Relaxed structures: amorphous Ti70Cu30

A learned potential made each cell by melting and quenching, and DFT then relaxed it at 0 K.

A cell of the glass, with its volume free (30 Cu and 70 Ti atoms), relaxed in r2SCAN:
100
Lattice="11.5806 0 0 0 11.5806 0 0 0 11.5806" pbc="T T T"
Ti 10.144 8.835 0.105
Cu 5.353 2.018 0.36
Ti 6.804 4.107 0.362
Ti 10.882 4.429 0.417
Ti 8.646 6.201 0.617
Ti 5.483 6.573 0.551
Cu 10.473 1.956 0.817
Ti 7.849 1.331 0.914
Ti 4.081 4.126 0.874
Cu 2.667 6.811 0.995
Ti 2.631 11.111 1.018
Ti 1.399 2.48 1.078
Ti 9.769 11.074 1.278
Ti 11.456 6.798 1.665
Cu 6.09 8.869 1.66
Ti 5.176 11.394 1.704
Cu 8.843 3.682 1.885
Cu 3.66 1.831 2.181
Ti 0.383 9.592 2.19
Ti 3.414 8.876 2.332
Ti 2.048 4.779 2.388
Ti 8.6 8.456 2.459
Ti 6.723 2.357 2.787
Ti 6.833 5.399 2.862
Cu 4.154 6.32 2.933
Ti 0.475 0.608 2.984
Cu 9.589 5.765 3.001
Cu 9.419 1.544 3.08
Ti 11.28 3.506 3.08
Ti 7.3 10.943 3.097
Ti 4.562 3.798 3.524
Cu 2.992 11.387 3.63
Ti 1.497 7.175 3.67
Cu 6.148 7.828 3.795
Ti 10.072 10.674 3.952
Cu 5.021 9.987 4.125
Ti 2.1 2.51 4.187
Ti 10.626 7.89 4.263
Ti 5.192 1.074 4.5
Ti 9.057 3.906 4.731
Ti 1.387 9.641 4.678
Ti 8.148 6.718 5.028
Ti 2.611 5.17 5.141
Cu 5.329 5.839 5.091
Ti 3.648 7.859 5.085
Ti 6.687 3.462 5.225
Ti 11.409 5.232 5.196
Ti 8.177 1.129 5.253
Ti 8.36 9.379 5.302
Ti 10.91 1.931 5.39
Cu 1.423 0.412 5.547
Cu 6.436 10.731 6
Cu 4.354 3.642 6.142
Cu 10.833 10.981 6.344
Cu 3.372 1.551 6.393
Ti 1.338 7.278 6.375
Ti 3.822 10.614 6.418
Ti 5.696 8.268 6.577
Ti 1.3 3.295 6.714
Ti 10.517 8.524 6.989
Ti 6.059 1.316 7.08
Ti 6.836 5.501 7.13
Ti 9.605 5.896 7.243
Cu 1.378 9.885 7.254
Cu 10.628 3.665 7.406
Ti 3.884 5.884 7.565
Ti 8.455 11.35 7.649
Ti 7.956 8.062 7.71
Ti 8.342 2.757 7.772
Cu 10.56 1.251 7.922
Ti 1.474 0.762 8.098
Cu 5.825 3.507 8.099
Ti 3.492 8.531 8.095
Ti 0.917 5.479 8.384
Ti 3.01 3.275 8.527
Cu 4.144 0.781 8.61
Ti 5.868 10.152 8.727
Cu 0.939 8.134 8.948
Ti 5.683 7.209 9.248
Ti 11.111 10.323 9.164
Ti 7.847 5.229 9.546
Cu 10.367 4.789 9.595
Ti 9.919 7.406 9.603
Cu 8.671 9.725 9.57
Ti 6.688 1.444 9.745
Ti 2.643 10.554 9.722
Ti 0.332 2.644 9.763
Ti 4.895 4.531 10.042
Ti 3.117 6.769 10.114
Ti 9.347 0.689 10.261
Ti 2.946 1.72 10.716
Cu 8.948 3.168 10.764
Cu 0.397 6.585 10.805
Cu 4.914 11.493 10.785
Ti 1.893 4.498 10.896
Cu 7.466 8.024 10.865
Ti 4.419 9.063 11.249
Ti 0.583 0.088 11.261
Ti 1.441 8.889 11.449
Ti 7.333 10.453 11.555

A cell of the glass, with its volume free (30 Cu and 70 Ti atoms), relaxed in r2SCAN:
100
Lattice="11.5688 0 0 0 11.5688 0 0 0 11.5688" pbc="T T T"
Ti 11.197 1.217 0.162
Cu 8.411 1.999 0.195
Ti 1.723 10.529 0.27
Cu 3.463 6.313 0.411
Ti 4.809 2.546 0.681
Cu 1.695 8.013 0.747
Ti 10.686 9.871 0.749
Cu 6.299 10.096 0.767
Ti 4.043 0.07 0.918
Ti 10.818 7.06 0.945
Ti 7.169 4.004 0.979
Ti 8.002 6.98 1.23
Ti 2.045 2.063 1.3
Ti 9.829 4.277 1.359
Ti 1.083 5.019 1.453
Ti 4.095 8.858 1.613
Ti 6.645 1.036 1.863
Ti 5.494 6.031 2.015
Ti 9.443 0.672 2.158
Ti 3.577 4.327 2.189
Ti 8.298 9.737 2.158
Ti 0.513 0.035 2.514
Ti 11.512 2.761 2.927
Ti 2.628 6.768 2.905
Ti 0.69 8.765 2.918
Ti 3.895 1.573 3.218
Cu 9.768 7.833 3.154
Ti 6.407 8.118 3.185
Ti 2.797 10.565 3.344
Ti 8.334 2.733 3.361
Ti 7.913 5.493 3.414
Ti 5.463 10.685 3.428
Ti 5.769 3.505 3.511
Ti 11.188 5.751 3.562
Cu 10.3 10.169 3.797
Ti 1.892 4.322 4.244
Cu 8.206 11.439 4.229
Cu 1.7 1.47 4.487
Cu 10.499 1.061 4.693
Ti 4.374 5.717 4.678
Ti 4.146 8.619 4.746
Cu 8.329 8.803 4.754
Ti 6.321 1.298 4.957
Ti 9.838 3.879 5.099
Cu 1.956 6.998 5.272
Ti 0.761 10.86 5.38
Ti 9.17 6.628 5.549
Ti 3.87 2.73 5.591
Ti 11.34 8.207 5.668
Ti 7.14 3.908 5.84
Ti 6.48 10.097 5.783
Ti 6.432 6.898 5.908
Ti 4.061 11.422 5.949
Ti 9.485 10.4 6.304
Ti 0.507 2.767 6.398
Ti 11.524 5.587 6.441
Cu 2.381 9.291 6.438
Ti 8.643 1.727 6.529
Cu 2.511 4.992 6.709
Cu 3.874 7.146 6.971
Cu 10.826 0.607 7.416
Ti 5.679 1.896 7.449
Ti 5.095 4.661 7.491
Ti 1.83 0.595 7.627
Ti 7.898 8.515 7.663
Cu 0.229 9.712 7.726
Ti 7.967 5.671 7.76
Ti 9.871 3.79 7.862
Ti 5.021 9.494 7.904
Ti 1.549 7.303 7.998
Ti 7.313 11.329 7.996
Ti 2.938 2.981 8.094
Ti 10.355 7.308 8.265
Ti 5.71 6.986 8.748
Cu 4.295 0.285 8.813
Ti 0.725 4.622 8.887
Ti 2.482 9.91 8.993
Cu 0.239 2.141 9.1
Cu 3.271 5.577 9.075
Ti 7.305 3.272 9.238
Ti 9.732 10.14 9.216
Ti 9.248 1.278 9.379
Cu 4.771 2.761 9.715
Cu 0.355 11.284 9.728
Cu 6.873 9.704 9.906
Cu 3.37 7.868 10.113
Ti 0.272 8.514 10.217
Ti 2.536 1.326 10.342
Cu 9.742 3.532 10.398
Cu 10.582 5.82 10.403
Ti 6.258 0.695 10.533
Ti 8.021 5.697 10.475
Cu 1.43 6.233 10.647
Ti 8.863 8.239 10.609
Cu 4.482 10.028 10.584
Ti 5.306 5.031 10.661
Cu 2.817 3.973 10.952
Cu 0.419 3.516 11.215
Ti 5.86 7.759 11.313
Cu 8.456 11.095 11.41

A cell of the glass, with its volume free (30 Cu and 70 Ti atoms), relaxed in r2SCAN:
100
Lattice="11.5984 0 0 0 11.5984 0 0 0 11.5984" pbc="T T T"
Ti 4.252 5.836 0.039
Ti 1.734 2.311 0.334
Ti 8.499 8.57 0.352
Ti 11.17 9.675 0.446
Ti 2.885 10.254 0.406
Cu 4.522 3.367 0.672
Ti 8.801 11.441 0.965
Ti 11.035 6.678 1.109
Cu 1.045 0.057 1.191
Ti 6.909 4.711 1.188
Cu 8.14 2.454 1.584
Cu 9.557 4.505 1.59
Ti 10.539 1.878 1.74
Ti 6.236 7.385 1.717
Ti 3.474 7.947 1.769
Cu 6.579 0.475 2.02
Cu 0.318 4.091 2.068
Cu 1.804 6.114 2.068
Ti 3.86 1.09 2.161
Ti 5.143 10.03 2.249
Ti 2.735 3.731 2.323
Cu 0.998 8.549 2.263
Cu 8.64 6.641 2.428
Ti 4.603 5.494 2.828
Cu 10.16 8.534 2.816
Ti 7.8 9.524 2.922
Ti 10.792 11.006 2.935
Ti 5.959 2.874 3.053
Ti 1.398 1.5 3.301
Ti 2.535 10.468 3.319
Ti 8.487 1.053 3.758
Ti 8.674 3.954 3.817
Ti 11.132 6.042 3.772
Ti 6.84 5.581 4.167
Ti 2.631 7.549 4.219
Ti 10.95 2.812 4.283
Ti 5.38 7.879 4.29
Ti 5.399 0.367 4.371
Ti 1.663 4.651 4.648
Ti 3.668 2.699 4.704
Ti 0.299 9.144 4.801
Ti 8.856 7.495 4.886
Cu 6.7 9.849 5.238
Ti 9.287 10.37 5.166
Cu 4.107 9.8 5.31
Cu 2.817 0.424 5.402
Ti 4.422 5.285 5.406
Ti 11.566 0.143 5.505
Ti 6.671 2.794 5.535
Cu 9.228 2.287 6.057
Ti 0.874 6.816 6.056
Cu 7.351 0.38 6.299
Ti 10.985 4.709 6.301
Ti 0.908 2.406 6.401
Ti 8.217 4.798 6.525
Ti 6.738 7.133 6.785
Ti 3.516 7.412 6.784
Cu 4.885 0.189 6.92
Cu 4.519 2.674 7.027
Ti 2.159 10.038 7.006
Ti 2.444 4.485 7.28
Cu 8.184 9.546 7.282
Ti 10.944 9.693 7.311
Ti 9.767 7.175 7.463
Ti 5.472 9.385 7.606
Ti 9.431 0.406 7.72
Ti 5.678 4.639 7.772
Ti 2.777 1.218 8.037
Cu 0.298 0.468 8.261
Ti 0.952 7.673 8.324
Ti 7.384 2.571 8.356
Ti 10.005 3.037 8.477
Cu 6.961 11.246 8.699
Ti 5.056 6.875 8.946
Cu 5.275 1.46 9.082
Ti 8.201 5.384 9.052
Ti 11.307 5.392 9.073
Cu 3.167 8.623 9.103
Ti 0.99 2.987 9.333
Cu 2.759 5.945 9.262
Ti 7.484 8.31 9.376
Ti 4.204 10.766 9.543
Ti 0.864 9.962 9.692
Ti 3.674 3.382 9.844
Ti 9.477 10.197 9.92
Cu 1.936 0.531 10.239
Cu 8.526 1.082 10.179
Ti 10.559 7.745 10.19
Cu 6.048 4.184 10.303
Ti 10.982 0.837 10.722
Cu 8.367 3.47 10.836
Cu 6.644 6.534 10.907
Ti 10.794 3.694 11.131
Ti 1.748 7.748 11.14
Ti 4.838 8.491 11.102
Cu 4.073 1.066 11.197
Ti 6.58 10.606 11.186
Ti 1.577 4.971 11.26
Cu 8.926 5.993 11.404
Ti 6.414 1.889 11.494

A cell of the glass, with its volume free (30 Cu and 70 Ti atoms), relaxed in r2SCAN:
100
Lattice="11.5652 0 0 0 11.5652 0 0 0 11.5652" pbc="T T T"
Ti 4.399 4.471 0.139
Ti 7.263 8.012 0.17
Ti 1.641 2.879 0.353
Ti 10.68 11.057 0.453
Ti 2.976 9.555 0.739
Ti 0.525 7.798 0.791
Cu 11.398 4.916 0.926
Cu 6.882 5.651 0.945
Ti 8.692 3.852 0.979
Ti 4.011 0.846 1.245
Ti 5.834 10.368 1.307
Ti 10.58 2.081 1.445
Ti 9.561 6.58 1.372
Ti 8.116 0.572 1.473
Ti 6.252 2.779 1.535
Ti 2.495 5.662 1.458
Ti 4.749 7.665 1.627
Cu 8.638 9.616 1.581
Cu 0.887 10.086 1.897
Ti 1.386 0.979 2.513
Ti 3.563 3.204 2.557
Ti 0.986 3.756 2.842
Ti 5.176 5.268 2.781
Cu 10.093 4.254 3.148
Cu 0.173 6.271 3.129
Ti 7.599 7.456 3.054
Ti 2.163 7.899 3.139
Cu 7.699 4.821 3.235
Ti 10.353 8.603 3.199
Ti 3.769 10.106 3.188
Ti 10.435 0.093 3.321
Ti 5.882 0.757 3.471
Ti 8.433 2.223 3.615
Cu 3.367 0.887 4.003
Ti 6.094 9.332 3.964
Cu 5.924 3.252 4.111
Ti 8.207 10.771 4.113
Cu 4.515 7.447 4.194
Cu 11.139 2.298 4.312
Ti 2.67 5.452 4.261
Ti 1.16 10.064 4.362
Ti 9.51 6.125 4.722
Ti 2.289 2.818 5.108
Cu 0.135 4.679 5.149
Ti 6.388 6.248 5.195
Cu 0.932 0.684 5.452
Cu 10.294 9.55 5.546
Ti 0.531 7.322 5.669
Ti 8.119 8.242 5.699
Ti 3.041 8.84 5.725
Cu 4.821 1.818 5.788
Ti 7.4 1.278 5.915
Cu 5.673 10.881 5.884
Ti 7.39 4.052 6.004
Ti 4.602 4.338 6.078
Ti 9.678 3.222 6.171
Ti 10.144 0.446 6.307
Ti 3.103 11.381 6.332
Cu 5.603 8.39 6.518
Ti 3.609 6.642 6.683
Cu 0.518 2.698 6.827
Cu 1.894 4.828 6.858
Cu 8.6 6.057 7.182
Ti 0.7 9.956 7.182
Ti 8.155 10.284 7.231
Cu 3.1 2.597 7.553
Ti 11.012 5.226 7.792
Ti 10.265 8.057 7.908
Ti 6.188 5.681 7.997
Ti 4.929 0.816 8.168
Ti 7.968 1.15 8.324
Ti 5.763 3.03 8.3
Ti 1.375 7.335 8.409
Ti 1.403 0.683 8.541
Cu 10.421 2.151 8.451
Cu 8.506 3.854 8.486
Ti 2.973 9.614 8.524
Ti 5.668 9.968 8.467
Cu 4.61 7.617 8.689
Ti 7.555 8.143 8.827
Ti 3.535 4.908 8.957
Ti 10.2 11.055 9.014
Cu 1.221 3.302 9.065
Ti 8.724 6.052 10.054
Ti 0.819 9.63 10.148
Ti 3.623 2.258 10.229
Ti 11.2 6.494 10.302
Ti 7.737 10.639 10.32
Ti 10.581 3.791 10.383
Ti 3.961 11.176 10.412
Cu 11.503 1.395 10.502
Ti 6.819 4.075 10.45
Cu 5.706 6.43 10.454
Cu 1.653 5.128 10.619
Ti 6.095 1.264 10.735
Ti 8.786 1.817 10.692
Ti 3.059 7.342 10.674
Cu 5.159 8.907 10.702
Ti 9.75 8.681 10.831
Cu 1.721 0.235 11.529

A cell of the glass, with its volume free (30 Cu and 70 Ti atoms), relaxed in r2SCAN:
100
Lattice="11.5839 0 0 0 11.5839 0 0 0 11.5839" pbc="T T T"
Ti 6.493 6.652 0.03
Ti 2.246 11.087 0.296
Cu 5.737 4.226 0.408
Ti 1.298 5.75 0.8
Ti 2.81 8.25 0.773
Ti 1.448 2.191 0.856
Ti 0.268 8.665 0.863
Cu 8.559 5.239 0.981
Cu 4.604 10.629 1.102
Ti 6.122 1.102 1.523
Cu 7.286 10.425 1.467
Ti 8.437 7.692 1.701
Ti 10.866 3.951 1.958
Ti 3.796 6.075 2.033
Ti 5.573 8.389 2.013
Ti 9.809 10.108 2.003
Ti 9.716 1.319 2.083
Ti 4.41 3.289 2.147
Cu 10.697 6.478 2.125
Ti 7.767 3.254 2.169
Ti 0.787 11.277 2.509
Ti 3.33 0.885 2.662
Ti 6.364 5.73 2.674
Ti 1.912 4.268 2.999
Ti 1.354 7.034 3.243
Ti 3.113 9.635 3.197
Cu 0.469 2.049 3.324
Cu 5.56 10.628 3.453
Cu 7.853 9.683 3.72
Ti 7.572 0.659 3.756
Ti 9.02 5.443 3.793
Cu 0.491 9.366 3.913
Cu 5.812 2.615 4.037
Ti 9.938 8.129 4.057
Cu 4.471 4.7 4.388
Ti 4.505 7.259 4.438
Ti 10.176 11.32 4.378
Ti 9.126 2.571 4.507
Ti 7.286 7.35 4.479
Ti 2.742 2.703 4.849
Ti 11.537 4.76 4.823
Ti 1.948 11.502 5.009
Ti 7.032 4.62 5.309
Ti 4.586 0.735 5.397
Cu 2.255 8.644 5.397
Cu 4.598 9.669 5.506
Ti 2.344 5.859 5.603
Cu 0.096 7.409 5.646
Ti 11.532 1.853 5.67
Cu 8.895 9.369 6.024
Cu 6.965 1.839 6.072
Ti 6.795 10.849 6.219
Ti 9.156 6.6 6.441
Ti 11.53 9.915 6.425
Ti 9.736 3.843 6.59
Cu 5.097 5.857 6.606
Ti 9.31 0.518 6.714
Ti 4.701 3.354 6.781
Ti 6.645 8.017 6.854
Cu 3.927 7.913 7.058
Ti 1.186 3.675 7.173
Ti 2.737 1.506 7.252
Ti 2.903 10.384 7.396
Ti 0.087 5.813 7.589
Cu 1.456 8.014 7.639
Cu 0.483 0.382 7.651
Cu 7.252 5.409 7.788
Ti 7.616 2.959 8.116
Ti 3.015 5.656 8.343
Cu 5.302 9.828 8.256
Ti 10.54 8.184 8.449
Ti 5.283 1.169 8.479
Ti 8.078 9.699 8.524
Cu 7.866 0.592 8.809
Ti 10.372 2.043 8.777
Ti 9.746 4.72 9.037
Ti 5.608 7.134 9.048
Cu 10.206 11.045 9.023
Cu 3.091 3.171 9.179
Ti 5.363 4.182 9.403
Ti 8.305 7.158 9.413
Ti 3.034 8.46 9.456
Ti 0.772 9.978 9.64
Ti 1.674 1.117 9.822
Cu 3.652 10.969 9.773
Ti 0.693 4.022 10.156
Ti 1.077 6.921 10.155
Cu 7.682 4.707 10.373
Ti 6.083 11.159 10.622
Ti 6.836 2.243 10.751
Ti 3.841 6.25 10.814
Ti 9.727 9.209 10.866
Cu 4.925 8.88 10.979
Ti 10.333 6.231 11.077
Cu 7.314 8.964 11.129
Ti 8.639 0.34 11.231
Ti 4.198 1.678 11.229
Ti 9.807 2.991 11.275
Ti 11.191 0.33 11.498
Cu 3.117 4.007 11.557

A cell of the glass, with its volume free (30 Cu and 70 Ti atoms), relaxed in r2SCAN:
100
Lattice="11.5958 0 0 0 11.5958 0 0 0 11.5958" pbc="T T T"
Ti 5.647 9.998 0.285
Cu 8.119 0.601 0.358
Ti 1.121 1.281 0.392
Ti 6.002 6.835 0.392
Ti 0.556 10.213 0.394
Cu 8.086 8.621 0.562
Ti 10.518 8.031 1.091
Cu 9.627 10.472 1.072
Ti 0.744 3.675 1.315
Ti 5.886 1.259 1.469
Ti 10.347 1.371 1.623
Ti 3.349 3.114 1.744
Ti 6.997 4.649 1.714
Ti 3.968 8.055 1.666
Ti 9.68 4.168 1.894
Cu 2.2 5.924 1.931
Cu 4.586 5.299 2.009
Ti 2.685 10.765 1.96
Cu 11.416 6.001 2.187
Cu 7.337 10.805 2.184
Cu 8.575 6.679 2.334
Ti 1.293 8.282 2.327
Ti 6.604 8.375 2.64
Ti 7.933 2.406 2.776
Cu 9.031 9.136 3.083
Ti 1.289 1.514 3.224
Ti 11.578 10.369 3.162
Ti 4.917 10.371 3.251
Cu 3.949 1.193 3.351
Cu 6.243 6.117 3.643
Ti 9.103 11.56 3.849
Ti 1.813 4.177 3.874
Cu 6.376 0.802 4.018
Ti 5.399 3.429 3.98
Ti 10.643 7.517 4.091
Cu 3.119 8.734 4.132
Ti 10.092 2.479 4.234
Ti 3.861 6.129 4.229
Cu 1.395 6.697 4.324
Ti 8.25 4.704 4.423
Cu 10.96 4.866 4.386
Cu 8.056 7.46 4.63
Cu 2.488 11.179 4.59
Ti 7.151 10.177 5.044
Ti 5.453 8.244 5.258
Ti 3.032 2.344 5.508
Ti 11.474 0.22 5.583
Ti 1.087 9.194 5.624
Ti 7.512 2.389 5.763
Cu 0.573 2.705 5.759
Ti 9.894 9.433 5.75
Ti 4.777 0.178 5.997
Ti 5.904 5.31 6.175
Cu 9.779 6.229 6.173
Cu 3.44 4.74 6.336
Ti 0.904 5.271 6.381
Cu 2.671 7.24 6.402
Cu 3.684 9.596 6.463
Ti 8.913 0.113 6.693
Cu 5.161 2.848 6.711
Ti 9.898 3.536 6.823
Ti 7.582 7.541 7.045
Ti 2.141 0.154 7.188
Cu 7.996 4.939 7.283
Ti 11.53 7.616 7.588
Cu 6.466 0.787 7.731
Ti 4.91 7.432 7.739
Ti 6.552 9.91 7.74
Cu 1.978 3.33 7.771
Ti 11.256 10.586 8.057
Cu 9.111 9.156 8.195
Ti 0 1.727 8.278
Ti 2.129 9.021 8.523
Ti 3.845 1.699 8.669
Ti 6.839 3.224 8.685
Cu 11.563 4.577 8.663
Ti 4.294 4.39 8.846
Ti 9.447 6.497 8.844
Ti 8.861 1.597 8.876
Ti 2.135 6.16 8.876
Ti 4.322 10.631 9.02
Cu 9.164 4.153 9.376
Ti 6.533 5.668 9.583
Ti 1.669 0.025 9.769
Ti 7.082 8.155 9.833
Ti 4.312 7.702 10.09
Ti 10.914 8.581 10.072
Ti 8.263 10.49 10.14
Ti 6.126 0.962 10.244
Ti 2.067 3.369 10.403
Ti 10.529 0.282 10.497
Ti 10.824 3.002 10.817
Ti 11.551 5.791 10.927
Ti 1.801 7.831 11.18
Cu 3.163 9.873 11.151
Ti 5.301 3.437 11.305
Ti 3.356 5.503 11.343
Ti 8.072 3.009 11.419
Ti 8.737 5.934 11.431
Ti 3.793 0.875 11.592
